Relaxed structures: I4/mmm La2O2Te(103) on Pm-3m BaSnO3(110)

2 cells of La2O2Te(103) on 3 of BaSnO3(110), with [010] along [001]; the film is strained by +0.2% and −2.7% in the plane and +1.3% along its normal. The learned potential PET-MAD placed the film on the substrate, for up to three pairs of terminations. DFT then relaxed up to 6 Å on each side of the interface, with the rest of the substrate held and the rest of the film rigid, and the same atoms of each slab alone.

The interface (21 Ba, 28 La, 91 O, 21 Sn and 14 Te atoms), relaxed in r2SCAN+rVV10:
175
Lattice="4.1233 0 0 0 17.4936 0 0 0 56" pbc="T T F"
O 2.063 4.47 7.597
O 2.063 10.302 7.597
O 2.063 16.133 7.597
Ba 0.001 5.684 8.605
Ba 0.001 11.515 8.605
Ba 0.001 17.346 8.605
O 0.001 2.621 8.749
O 0.001 8.452 8.749
O 0.001 14.284 8.749
Sn 2.063 2.974 8.846
Sn 2.063 8.805 8.846
Sn 2.063 14.636 8.846
O 2.062 1.304 10.044
O 2.062 7.136 10.044
O 2.062 12.967 10.044
O 2.058 4.23 10.417
O 2.058 10.061 10.417
O 2.058 15.892 10.417
O 4.123 0.017 11.676
Ba 4.121 2.889 11.727
Sn 2.061 5.826 11.68
O 4.123 5.848 11.676
Ba 4.121 8.72 11.727
Sn 2.061 11.657 11.68
O 4.123 11.679 11.676
Ba 4.121 14.551 11.727
Sn 2.061 17.488 11.68
O 2.062 1.458 13.149
O 2.062 4.373 13.149
O 2.062 7.289 13.149
O 2.062 10.205 13.149
O 2.062 13.12 13.149
O 2.062 16.036 13.149
Ba 0 0 14.607
O 0 2.916 14.607
Sn 2.062 2.916 14.607
Ba 0 5.831 14.607
O 0 8.747 14.607
Sn 2.062 8.747 14.607
Ba 0 11.662 14.607
O 0 14.578 14.607
Sn 2.062 14.578 14.607
O 2.062 1.458 16.064
O 2.062 4.373 16.064
O 2.062 7.289 16.064
O 2.062 10.205 16.064
O 2.062 13.12 16.064
O 2.062 16.036 16.064
O 0 0 17.522
Sn 2.062 0 17.522
Ba 0 2.916 17.522
O 0 5.831 17.522
Sn 2.062 5.831 17.522
Ba 0 8.747 17.522
O 0 11.662 17.522
Sn 2.062 11.662 17.522
Ba 0 14.578 17.522
O 2.062 1.458 18.98
O 2.062 4.373 18.98
O 2.062 7.289 18.98
O 2.062 10.205 18.98
O 2.062 13.12 18.98
O 2.062 16.036 18.98
Ba 0 0 20.438
O 0 2.916 20.438
Sn 2.062 2.916 20.438
Ba 0 5.831 20.438
O 0 8.747 20.438
Sn 2.062 8.747 20.438
Ba 0 11.662 20.438
O 0 14.578 20.438
Sn 2.062 14.578 20.438
O 2.062 1.458 21.896
O 2.062 4.373 21.896
O 2.062 7.289 21.896
O 2.062 10.205 21.896
O 2.062 13.12 21.896
O 2.062 16.036 21.896
O 0 5.817 23.333
Sn 2.062 5.808 23.334
Ba 0 8.777 23.281
O 0 11.689 23.307
Sn 2.062 11.68 23.349
O 0 0.018 23.395
Sn 2.062 0.011 23.38
Ba 0 2.916 23.395
Ba 0 14.531 23.369
O 2.062 4.247 24.694
O 2.062 10.158 24.662
O 2.062 7.204 24.849
O 2.062 13.156 24.771
O 2.062 16.083 24.912
O 2.062 1.409 25.008
O 0 8.583 26.049
Sn 2.062 8.786 26.11
Ba 0.001 5.876 26.171
Ba 0 17.448 26.176
Sn 2.062 14.505 26.303
O 0.001 14.709 26.29
Sn 2.062 3.064 26.423
O 0.001 2.764 26.505
Ba 0.001 11.567 26.476
O 2.062 4.883 27.335
O 2.062 10.131 27.477
O 2.062 13.181 27.737
O 2.063 2.373 28.408
O 0.001 11.386 29.102
Te 2.063 16.491 29.074
La 0.001 1.787 29.421
La 0.001 13.614 29.485
La 2.063 4.948 29.622
Te 0.001 7.563 29.64
La 2.063 10.526 29.735
O 0.001 3.89 30.261
O 2.063 12.783 30.5
O 0.001 14.205 31.865
O 2.063 5.3 31.988
Te 2.063 1.641 32.402
La 2.063 7.605 32.599
La 0.001 16.37 32.578
La 0.001 4.466 32.716
Te 0.001 10.39 32.715
La 2.063 13.249 32.682
O 0.001 6.698 33.426
O 2.063 15.556 33.383
O 2.063 8.107 34.917
O 0.001 16.854 34.917
La 0 1.604 35.615
La 2.062 10.351 35.615
Te 2.063 4.424 35.668
La 0.001 7.242 35.725
Te 0.001 13.171 35.668
La 2.063 15.988 35.725
O 2.061 0.743 36.428
O 0 9.49 36.428
O 0.001 2.108 37.947
O 2.063 10.855 37.947
La 0 4.352 38.645
La 2.062 13.099 38.645
Te 2.063 7.172 38.697
Te 0.001 15.919 38.697
La 2.063 1.243 38.755
La 0.001 9.989 38.755
O 2.061 3.491 39.458
O 0 12.238 39.458
O 0.001 4.856 40.977
O 2.063 13.603 40.977
Te 0.001 1.173 41.727
La 0 7.1 41.675
Te 2.063 9.92 41.727
La 2.062 15.847 41.675
La 2.063 3.99 41.785
La 0.001 12.737 41.785
O 2.061 6.239 42.488
O 0 14.985 42.488
O 0 7.589 43.987
O 2.062 16.336 43.987
La 2.059 1.083 44.64
La 4.121 9.83 44.64
Te 0 3.901 44.771
La 2.06 6.695 44.822
Te 2.062 12.648 44.771
La 4.122 15.442 44.822
O 4.122 0.235 45.462
O 2.06 8.982 45.462
O 2.06 1.543 46.994
O 4.121 10.29 46.994
La 4.12 0.64 47.734
La 2.052 3.747 47.749
La 2.059 9.387 47.734
La 4.114 12.494 47.749
Te 4.117 6.647 47.754
Te 2.055 15.394 47.754
O 4.122 2.88 48.445
O 2.06 11.627 48.445

The strained slab of I4/mmm La2O2Te(103) alone (28 La, 28 O and 14 Te atoms), relaxed in r2SCAN+rVV10:
70
Lattice="4.1233 0 0 0 17.4936 0 0 0 33.6" pbc="T T F"
O 2.064 2.634 7.016
O 0.002 11.381 7.016
La 0.004 1.757 7.712
Te 0.002 7.619 7.734
La 2.061 10.504 7.712
Te 2.064 16.366 7.734
La 2.064 4.87 7.751
La 0.001 13.617 7.75
O 0.003 3.965 8.479
O 2.063 12.711 8.479
O 2.064 5.291 10.025
O 0.002 14.038 10.024
Te 2.064 1.638 10.712
La 2.064 7.58 10.671
Te 0.003 10.385 10.713
La 0.002 16.327 10.671
La 0.003 4.439 10.84
La 2.064 13.186 10.839
O 0.003 6.69 11.512
O 2.065 15.437 11.512
O 2.065 8.06 13.018
O 0.003 16.807 13.018
La 0.002 1.557 13.716
La 2.064 10.304 13.716
Te 2.065 4.377 13.769
La 0.004 7.194 13.826
Te 0.004 13.124 13.769
La 2.065 15.941 13.826
O 2.064 0.696 14.529
O 0.002 9.443 14.529
O 0.003 2.061 16.048
O 2.065 10.808 16.048
La 0.002 4.305 16.746
La 2.064 13.052 16.746
Te 2.065 7.125 16.799
Te 0.004 15.872 16.799
La 2.065 1.196 16.856
La 0.004 9.942 16.856
O 2.064 3.444 17.559
O 0.002 12.191 17.559
O 0.003 4.809 19.078
O 2.065 13.556 19.078
Te 0.004 1.126 19.828
La 0.002 7.053 19.776
Te 2.065 9.873 19.828
La 2.064 15.8 19.776
La 2.065 3.943 19.886
La 0.004 12.69 19.886
O 2.064 6.192 20.589
O 0.002 14.938 20.589
O 0.002 7.542 22.088
O 2.064 16.289 22.088
La 2.062 1.036 22.741
La 0 9.783 22.741
Te 0.002 3.854 22.872
La 2.062 6.648 22.923
Te 2.064 12.601 22.872
La 0.001 15.395 22.923
O 0.001 0.188 23.563
O 2.062 8.935 23.563
O 2.062 1.496 25.095
O 0 10.243 25.095
La 4.123 0.593 25.835
La 2.061 9.34 25.835
La 2.054 3.7 25.85
Te 4.119 6.6 25.855
La 4.116 12.447 25.85
Te 2.058 15.347 25.855
O 0.001 2.833 26.546
O 2.062 11.58 26.546
